Relaxed structures: R-3c AlF3(10-14) on P42/mnm ZnF2(110)

2 cells of AlF3(10-14) on 3 of ZnF2(110), with [20-2-1] along [1-10]; the film is strained by −2.0% and −4.4% in the plane and +0.5% along its normal. The learned potential PET-MAD placed the film on the substrate, for up to three pairs of terminations. DFT then relaxed up to 6 Å on each side of the interface, with the rest of the substrate held and the rest of the film rigid, and the same atoms of each slab alone.

The strained slab of R-3c AlF3(10-14) alone (32 Al and 96 F atoms), relaxed in r2SCAN+rVV10:
128
Lattice="0 6.6227 0 -9.3961 0 0 0 0 33.6" pbc="T T F"
F -0.248 3.16 6.723
F -4.806 3.123 6.816
F -2.318 6.42 6.839
F -6.894 6.452 6.755
Al -5.98 0.223 8.075
Al -1.321 0.215 8.093
F -6.533 1.913 8.075
F -1.852 1.907 8.092
Al -5.786 3.53 8.087
Al -1.132 3.538 8.066
F -5.248 5.221 8.094
F -0.567 5.226 8.076
F -9.189 0.742 8.929
F -4.473 0.746 8.937
F -7.31 4.056 8.926
F -2.634 4.056 8.934
F -4.953 3.224 9.61
F -0.246 3.235 9.565
F -6.858 6.547 9.58
F -2.151 6.537 9.618
Al -8.287 0.464 10.504
Al -3.587 0.465 10.52
F -7.635 2.106 10.508
F -2.929 2.107 10.529
Al -8.217 3.775 10.5
Al -3.519 3.774 10.519
F -8.87 5.418 10.51
F -4.172 5.419 10.528
F -5.014 0.966 11.473
F -0.313 0.963 11.472
F -6.794 4.271 11.469
F -2.095 4.279 11.473
F -7.359 0.17 12.046
F -9.15 3.484 12.042
F -2.667 0.172 12.063
F -4.442 3.482 12.062
Al -5.903 0.662 13.015
Al -1.205 0.662 13.015
F -6.51 2.318 13.015
F -1.812 2.318 13.015
Al -5.904 3.974 13.016
Al -1.206 3.974 13.016
F -5.297 5.63 13.015
F -0.599 5.63 13.015
F -9.17 1.126 14.005
F -4.472 1.126 14.005
F -7.336 4.438 14.004
F -2.638 4.438 14.004
F -6.82 0.336 14.534
F -2.122 0.336 14.534
F -4.987 3.648 14.535
F -0.289 3.648 14.535
Al -8.253 0.8 15.523
Al -3.555 0.8 15.523
F -7.646 2.455 15.522
F -2.948 2.455 15.522
Al -8.252 4.11 15.522
Al -3.554 4.11 15.522
F -8.859 5.766 15.522
F -4.16 5.766 15.522
F -4.987 1.263 16.511
F -0.289 1.263 16.511
F -6.821 4.574 16.512
F -2.123 4.574 16.512
F -7.336 0.473 17.042
F -2.638 0.473 17.042
F -9.169 3.784 17.041
F -4.471 3.784 17.041
Al -5.903 0.935 18.029
Al -1.205 0.935 18.029
F -6.51 2.591 18.029
F -1.812 2.591 18.029
Al -5.904 4.247 18.03
Al -1.206 4.247 18.03
F -5.297 5.902 18.029
F -0.599 5.902 18.029
F -9.17 1.399 19.018
F -4.472 1.399 19.018
F -7.336 4.711 19.018
F -2.638 4.711 19.018
F -6.82 0.609 19.548
F -2.122 0.609 19.548
F -4.987 3.921 19.549
F -0.289 3.921 19.549
Al -8.253 1.072 20.537
Al -3.555 1.072 20.537
F -7.646 2.727 20.536
F -2.948 2.727 20.536
Al -8.252 4.383 20.536
Al -3.554 4.383 20.536
F -8.859 6.039 20.536
F -4.16 6.039 20.536
F -5.01 1.575 21.496
F -0.312 1.575 21.496
F -6.798 4.881 21.504
F -2.1 4.881 21.504
F -7.37 0.77 22.085
F -2.672 0.77 22.085
F -9.14 4.081 22.084
F -4.442 4.081 22.084
Al -5.935 1.273 23.038
Al -1.237 1.273 23.038
F -6.531 2.942 23.024
F -1.833 2.942 23.024
Al -5.872 4.585 23.049
Al -1.173 4.585 23.049
F -5.276 6.25 23.014
F -0.578 6.25 23.014
F -9.21 1.833 23.964
F -4.512 1.833 23.964
F -7.283 5.152 23.995
F -2.585 5.152 23.995
F -6.817 0.995 24.619
F -2.119 0.995 24.619
F -4.98 4.301 24.633
F -0.282 4.301 24.633
F -7.589 3.143 25.428
F -2.891 3.143 25.428
F -8.901 6.463 25.426
F -4.203 6.463 25.426
Al -8.329 1.521 25.471
Al -3.631 1.521 25.471
Al -8.181 4.823 25.503
Al -3.482 4.823 25.503
F -9.204 1.889 26.841
F -4.506 1.889 26.841
F -7.425 5.148 26.941
F -2.727 5.148 26.941
